Relaxed structures from a DFT study of interstitial O near the interface of amorphous Al2O3 on amorphous InGaZnO4

They can include metastable forms and reference structures, such as a clean host or a free molecule. Learned potentials proposed many of the starting structures, and made any amorphous part.

A periodic cell (Al104Ga40In40O317Zn40, charge -1, net moment 1 μB), relaxed in HSE06:
541
Lattice="11 11 0 -11 11 0 0 0 25.6374" pbc="T T T"
O -3.426 9.463 0.21
O 7.578 9.46 0.215
O 0.268 9.905 0.211
O 0.268 20.902 0.215
Ga -2.696 3.754 0.296
Ga -2.695 14.757 0.294
In 2.579 3.954 0.474
In 2.581 14.95 0.473
O -5.302 7.188 0.635
O 5.698 7.189 0.632
Zn 6.912 11.226 0.646
Zn -4.084 11.228 0.655
Zn -7.451 11.554 0.674
Zn 3.547 11.551 0.671
In -1.594 9.078 1.035
In -1.59 20.07 1.04
O -2.029 5.327 1.08
In -0.055 6.134 1.147
In -7.426 7.514 1.063
In 3.576 7.519 1.057
O 1.388 7.708 1.105
Ga -5.318 16.305 1.064
O -2.031 16.336 1.069
Ga 5.683 16.304 1.062
In -0.052 17.13 1.148
O 1.386 18.706 1.11
O -5.17 14.229 1.164
O 5.83 14.219 1.162
O 3.83 5.4 1.27
O 3.831 16.394 1.267
O -1.915 2.681 1.597
Zn -0.005 2.881 1.607
O -7.658 9.806 1.57
O 3.337 9.807 1.571
O -7.957 13.22 1.628
O 3.053 13.217 1.632
O -1.909 13.694 1.6
Zn 0 13.883 1.61
O 0.385 0.95 1.709
O 0.386 11.951 1.711
Zn -9.535 9.644 1.811
Zn 1.458 9.645 1.81
O 0.913 4.475 2.172
O 0.917 15.477 2.18
O -5.199 11.298 2.308
O 5.8 11.284 2.307
O -1.347 7.537 2.506
O -2.199 10.572 2.453
O 8.807 10.556 2.469
O -1.339 18.531 2.517
Ga -5.178 13.116 2.565
Ga 5.809 13.104 2.559
O -4.626 5.556 2.847
Zn -2.561 5.803 2.941
O -4.628 16.568 2.853
Zn -2.566 16.805 2.926
O -6.718 7.691 3.064
O 4.288 7.702 3.063
Ga -0.637 11.291 3.073
Ga 10.372 11.283 3.072
Ga -8.16 13.03 3.428
Ga 2.843 13.027 3.431
Zn -2.148 2.855 3.505
O 0.406 9.725 3.474
In -6.732 9.875 3.455
In 4.264 9.88 3.455
Zn -2.134 13.864 3.511
O 0.417 20.721 3.48
O 1.06 6.723 3.687
O 1.081 17.72 3.707
O 7.171 13.035 3.794
O -3.817 13.051 3.796
Ga -0.262 7.98 3.939
O -6.402 13.671 3.865
O 4.603 13.658 3.876
Ga -0.242 18.973 3.943
Ga 1.349 4.88 3.95
Zn -6.006 15.676 3.981
Zn 5.004 15.669 3.985
Ga 1.361 15.876 3.962
In -3.628 10.912 4.117
In 7.377 10.904 4.116
O -8.106 11.346 4.096
O 2.896 11.349 4.106
O -1.695 4.539 4.26
Zn 2.874 7.124 4.258
In -4.986 7.321 4.269
In 6.003 7.33 4.284
O -4.962 9.37 4.349
O -1.701 15.562 4.252
Zn 2.898 18.112 4.293
O 1.632 3.014 4.356
O 6.022 9.386 4.392
O 1.638 14.01 4.359
O -0.885 1.451 4.462
O -0.876 12.462 4.465
O 3.207 5.19 4.551
O 3.218 16.17 4.56
O -3.105 6.896 4.979
Zn -9.379 10.176 5.032
Zn 1.601 10.189 5.025
O -3.118 17.907 5.002
O -8.009 8.835 5.129
O 2.968 8.841 5.11
O -2.243 10.089 5.467
O 8.739 10.074 5.489
Ga -5.347 13.404 5.512
Ga 5.686 13.401 5.509
O -4.841 15.196 5.527
O 6.183 15.19 5.516
Zn 0.092 2.997 5.655
O -0.391 8.127 5.727
Zn 0.131 13.975 5.673
O -0.373 19.128 5.734
O 0.845 4.937 5.864
In -2.766 5.005 5.949
O -4.539 11.835 5.876
O 6.548 11.866 5.922
O 0.868 15.928 5.882
In -2.758 16.01 5.946
O -5.962 6.827 6.099
O 5.045 6.854 6.121
In 2.759 4.064 6.368
In 2.788 15.056 6.386
In -1.239 11.559 6.476
In 9.759 11.553 6.46
In -2.369 8.255 6.561
O -6.924 13.347 6.562
O 4.123 13.332 6.589
In -2.353 19.237 6.559
Zn 0.261 6.564 6.708
O -10.194 10.75 6.713
O 0.817 10.751 6.718
Zn 0.29 17.562 6.718
In -7.076 8.331 6.936
In 3.852 8.314 6.926
O -1.317 2.61 6.992
O -1.277 13.632 7.007
Zn -8.32 11.97 7.113
Zn 2.716 11.953 7.132
O 1.439 2.57 7.17
O 1.484 13.549 7.189
O -1.624 6.306 7.332
O -6.92 10.435 7.283
O 4.135 10.413 7.295
O -1.602 17.332 7.349
Zn -5.357 5.445 7.413
Zn -5.376 16.412 7.387
O 1.737 7.712 7.586
O 1.735 18.719 7.611
O -4.059 8.822 7.681
In 6.354 10.824 7.662
In -4.663 10.864 7.669
O -3.584 4.453 7.795
O 7.054 8.825 7.806
O -3.572 15.479 7.778
Ga 0.8 9.313 7.909
Ga 0.815 20.322 7.91
O 3.968 4.522 7.99
O 4.005 15.514 7.999
O 8.43 11.426 8.127
O -2.6 11.471 8.084
In -2.918 13.592 8.494
In 8.076 13.56 8.481
Ga -6.62 13.745 8.535
O -0.884 9.01 8.599
O -4.942 12.948 8.578
O 6.077 12.888 8.642
Ga 4.412 13.732 8.555
O -0.87 20.073 8.656
In 0.253 3.022 8.831
In 0.238 14.003 8.823
Zn -2.404 5.506 8.999
O 4.184 8.349 9.021
O -6.788 8.372 9.031
Zn -2.421 16.544 8.995
O -7.74 12.239 9.104
O 3.311 12.191 9.134
Ga -7.172 10.264 9.169
Ga 3.862 10.25 9.188
O 5.91 6.131 9.282
O -5.07 6.182 9.295
O 1.961 9.787 9.336
O -9.053 9.797 9.355
O -0.05 1.105 9.572
O -1.565 3.759 9.612
Zn 2.274 7.597 9.56
In -4.631 8.214 9.643
In 6.281 8.156 9.641
O -0.121 12.08 9.566
O -1.54 14.841 9.598
Zn 2.284 18.631 9.575
O 5.682 10.393 9.78
O -5.425 10.532 9.763
In 9.357 10.907 9.95
O 1.699 3.893 10.008
In -1.755 10.885 9.981
O 1.689 14.89 9.99
Ga -0.957 7.908 10.156
Zn -9.358 11.521 10.19
Zn 1.579 11.488 10.172
O -2.664 18.072 10.226
Ga -1.001 18.915 10.157
O -2.556 6.968 10.257
Ga 4.722 5.299 10.392
O 0.544 6.895 10.351
O -6.457 14.44 10.364
O 4.539 14.45 10.36
Ga 4.732 16.317 10.38
O 0.508 17.949 10.399
Zn -4.895 12.324 10.539
O -2.954 12.622 10.527
O -3.356 9.66 10.56
Zn 6.128 12.242 10.551
O 8.081 12.472 10.589
O 3.244 6.44 10.773
O 3.218 17.431 10.764
Ga 2.893 3.012 11.176
Ga 2.88 14.005 11.158
O -0.934 9.369 11.324
O -1.249 20.385 11.316
In 1.248 5.343 11.589
In 1.254 16.348 11.579
In -1.823 2.829 11.708
O 2.152 12.421 11.716
In -1.812 13.869 11.685
O -8.821 12.432 11.752
O -7.668 9.374 11.866
O 3.373 9.366 11.884
O -5.556 5.918 12.043
O 5.463 5.943 12.043
Zn -3.422 6.268 11.967
Ga -6.812 7.512 12.019
Ga 4.23 7.529 11.999
O 5.891 8.502 11.956
Zn -3.449 17.273 11.968
O -5.209 8.472 12.065
O -0.07 3.726 12.17
O 5.261 12.222 12.248
O -0.06 14.741 12.166
O -5.747 12.23 12.253
O -2.879 4.496 12.411
Zn -5.993 10.332 12.367
Zn 4.983 10.339 12.427
O -2.865 15.527 12.416
O 2.873 4.264 12.494
O 2.862 15.243 12.49
O -0.847 1.155 12.841
O -0.861 12.176 12.829
Ga 0.977 1.304 13.126
Ga -1.173 8.916 13.081
Ga 0.965 12.298 13.109
Ga -1.21 19.925 13.109
O -2.702 7.773 13.189
O -2.709 18.753 13.213
Ga -8.73 9.131 13.357
Ga 2.277 9.111 13.366
Zn 4.36 15.882 13.438
O 0.536 19.274 13.443
Zn 4.362 4.906 13.453
O 3.291 7.346 13.54
O 0.573 8.251 13.489
O 3.213 18.342 13.539
O 0.638 5.579 13.675
Ga -5.057 13.033 13.714
Ga 5.945 13.033 13.712
O 0.649 16.587 13.667
Ga 6.682 8.436 13.769
Ga -4.317 8.455 13.764
O -3.21 13.199 13.836
O 7.794 13.185 13.825
Al 0.001 3.989 13.917
Al 0.01 14.995 13.917
O -9.484 10.768 13.967
O 1.53 10.766 13.95
O -5.122 14.841 14.028
O 5.878 14.832 14.038
Al -3.24 4.056 14.077
O -4.731 10.208 14.094
O 6.244 10.185 14.085
Al -3.237 15.059 14.075
O 1.03 13.632 14.348
O 1.029 2.639 14.361
O -1.497 9.923 14.569
O 9.482 9.926 14.596
Al 0.663 6.946 14.689
Al 0.675 17.968 14.66
O -1.519 3.867 14.85
In -1.703 12.045 14.797
In 9.304 12.051 14.812
O -1.513 14.886 14.847
O -3.526 5.575 15.05
O -7.901 9.228 15.128
O 3.099 9.225 15.133
O -3.527 16.574 15.056
O -5.251 7.611 15.237
O 5.754 7.608 15.232
Al -7.356 7.506 15.341
Al 3.658 7.504 15.348
O 4.146 5.695 15.375
O 5.32 12.445 15.392
O -5.672 12.453 15.402
O 4.138 16.698 15.356
O -0.797 7.21 15.619
O -0.787 18.22 15.599
Al -9.052 10.435 15.702
Al 1.94 10.434 15.691
Al -4.803 10.932 15.688
Al 6.187 10.926 15.687
Al -5.162 5.692 15.836
O 1.993 6.755 15.78
Al -5.156 16.679 15.848
O 1.98 17.764 15.786
O 3.081 3.403 15.877
O 3.079 14.405 15.869
Al -1.166 8.958 16.02
Al -1.163 19.955 16.046
Al 1.398 2.54 16.127
Al 2.499 5.051 16.146
Al -2.363 6.48 16.08
Al 1.396 13.536 16.116
Al 2.489 16.054 16.136
Al -2.343 17.472 16.062
O -3.159 11.289 16.243
O 7.828 11.292 16.238
O -8.765 12.01 16.331
O 2.234 12.006 16.325
O -0.471 1.879 16.421
O 0.709 4.269 16.398
O -2.799 8.243 16.372
O 8.205 8.227 16.379
O 0.45 9.659 16.4
O -0.471 12.88 16.411
Al -6.395 13.753 16.441
Al 4.602 13.757 16.434
O 0.709 15.266 16.386
O 0.455 20.659 16.401
Al -1.153 3.575 16.683
Al -1.151 14.574 16.676
O 5.538 9.747 16.808
O -5.465 9.757 16.81
O -5.243 15.091 16.796
O 5.751 15.1 16.791
Al -4.483 8.221 16.931
Al 6.522 8.212 16.941
O -2.076 5.126 17.212
O -2.916 13.792 17.231
O 8.075 13.79 17.23
O -2.073 16.131 17.212
O -7.029 7.674 17.302
O 3.973 7.674 17.305
O -4.331 6.392 17.366
O -4.349 17.389 17.377
Al -3.71 4.3 17.628
Al -3.704 15.298 17.632
O -8.282 10.161 17.699
O 2.719 10.161 17.7
Al -3.084 12.144 17.785
Al 7.908 12.142 17.785
O 2.6 5.223 17.909
Al -6.809 9.319 17.851
Al 4.191 9.319 17.852
O -6.706 12.921 17.95
O 4.297 12.92 17.942
O 2.599 16.223 17.901
O 1.53 2.54 18.121
Al 0.969 9.572 18.112
O 1.532 13.539 18.116
Al 0.971 20.572 18.113
Al -8.37 12.048 18.169
Al 2.63 12.046 18.164
Al 2.751 17.891 18.35
Al 2.754 6.891 18.354
O -0.717 3.481 18.533
Al 1.122 4.323 18.504
O -0.711 14.483 18.529
Al 1.125 15.322 18.501
O 1.381 7.94 18.579
O -0.802 9.081 18.61
O 1.38 18.942 18.583
O -0.808 20.078 18.596
Al -0.107 1.791 18.723
O -4.26 8.493 18.716
O 6.745 8.492 18.722
O -4.503 11.536 18.658
O 6.492 11.53 18.657
Al -0.103 12.792 18.721
O -1.663 11.808 18.768
O 9.333 11.804 18.764
O 0.095 5.747 18.858
O -10.14 11.188 18.871
O 0.863 11.19 18.87
O 0.098 16.747 18.856
Al -3.797 6.78 19.145
Al -3.796 17.776 19.149
Al -1.546 5.036 19.22
Al -1.542 16.035 19.219
O -3.544 4.727 19.336
O -2.066 6.82 19.346
Al -0.31 7.424 19.283
O -3.54 15.726 19.339
Al -0.31 18.422 19.283
O -2.064 17.818 19.351
Al -5.881 12.496 19.483
Al 5.117 12.495 19.481
O -6.445 9.348 19.634
O 4.556 9.346 19.634
Al -1.512 10.299 19.673
Al 9.488 10.296 19.67
Al -4.615 9.964 19.793
Al 6.385 9.962 19.796
O -7.657 11.866 19.902
O 3.347 11.865 19.897
O 3.472 6.762 19.967
O 3.47 17.762 19.962
O 1.839 4.269 20.31
O 1.842 15.269 20.306
O -5.046 6.385 20.352
O 5.955 6.384 20.356
O 0.438 1.894 20.501
O -3.006 10.172 20.512
O 7.996 10.173 20.513
O 0.441 12.896 20.5
O -5.018 13.795 20.459
O 5.982 13.794 20.456
Al -6.145 7.763 20.746
Al 4.856 7.762 20.748
Al -10.03 11.18 20.751
Al 0.968 11.182 20.751
Al -4.85 15.617 20.784
Al 6.15 15.618 20.781
O -1.23 4.701 20.949
O -8.941 9.742 20.858
O 2.057 9.743 20.857
O -5.424 11.345 20.889
O 5.577 11.345 20.89
O -1.226 15.699 20.949
Al 2.939 5.466 21.028
O 0.111 7.451 21.006
Al -7.248 10.447 20.958
Al 3.75 10.445 20.956
Al 2.941 16.466 21.025
O 0.111 18.451 21.006
O -0.568 10.369 21.113
O -0.565 21.363 21.108
Al 1.307 3.028 21.449
Al 1.31 14.03 21.447
O -4.793 8.779 21.457
O 6.209 8.78 21.458
O 4.366 4.563 21.62
O 4.367 15.564 21.618
Al 0.071 5.763 21.809
Al 1.663 8.156 21.77
Al -4.403 12.659 21.815
Al 6.598 12.659 21.812
Al 0.072 16.763 21.809
Al 1.665 19.155 21.77
O -7.374 8.27 22.007
O 3.627 8.275 22.005
Al -3.408 9.618 22.136
Al 7.594 9.618 22.136
O 1.845 17.28 22.15
O 1.845 6.281 22.152
O -2.743 13.342 22.246
O 8.258 13.342 22.245
O -3.82 4.85 22.3
O -3.818 15.85 22.301
Al -2.136 4.197 22.387
Al -2.135 15.196 22.387
O -8.317 13.452 22.485
O 2.686 13.452 22.482
O 0.459 3.99 22.631
O -9.997 11.428 22.562
O 1.003 11.43 22.563
O 0.464 14.991 22.632
O -7.134 10.939 22.759
O 3.865 10.939 22.757
Al -0.397 10.225 22.889
Al -6.862 14.36 22.899
Al 4.14 14.36 22.897
Al -0.396 21.222 22.887
O -1.949 9.069 22.996
O 9.053 9.067 22.996
O -4.005 11.105 23.01
O 6.998 11.105 23.01
O -1.207 5.929 23.088
O -5.395 13.392 23.121
O 5.605 13.39 23.119
O -1.205 16.929 23.088
O 0.753 8.827 23.271
Al -8.532 11.857 23.307
Al 2.468 11.859 23.306
O 0.753 19.825 23.272
O -5.965 6.453 23.59
O 5.037 6.457 23.586
Al -6.85 7.918 23.629
Al 4.152 7.922 23.627
Al -4.423 5.756 23.705
Al -5.649 10.838 23.727
Al 5.352 10.84 23.722
Al -4.423 16.757 23.703
Al -1.716 7.452 23.755
Al -1.714 18.451 23.755
Al -2.307 12.72 23.862
Al 8.693 12.718 23.86
O -1.689 3.54 24.189
O -3.415 7.154 24.184
O -5.633 9.132 24.239
O 5.37 9.134 24.238
O -1.017 11.527 24.182
O 9.983 11.524 24.18
O -1.686 14.54 24.188
O -3.414 18.155 24.183
Al 0.096 3.93 24.316
Al 0.099 14.931 24.315
O -6.944 14.476 24.665
O 4.056 14.472 24.663
O 2.835 8.052 24.756
O 2.833 19.046 24.759
Al 1.043 8.383 25.002
O -8.853 11.541 24.967
O 2.147 11.544 24.966
Al -5.288 13.649 25.012
Al 5.712 13.647 25.011
Al 1.043 19.381 25.005
O -4.311 4.607 25.095
O -4.311 15.611 25.093
O 0.992 5.128 25.215
O -0.738 7.656 25.224
Al -4.442 8.213 25.181
Al 6.561 8.214 25.179
O -5.806 11.815 25.213
O 5.193 11.813 25.211
O -3.5 12.964 25.173
O 7.499 12.959 25.17
O 0.995 16.127 25.217
O -0.737 18.654 25.225
O 0.567 2.565 25.317
O 0.572 13.568 25.319
Al 0.433 0.738 25.481
Al 0.434 11.74 25.482
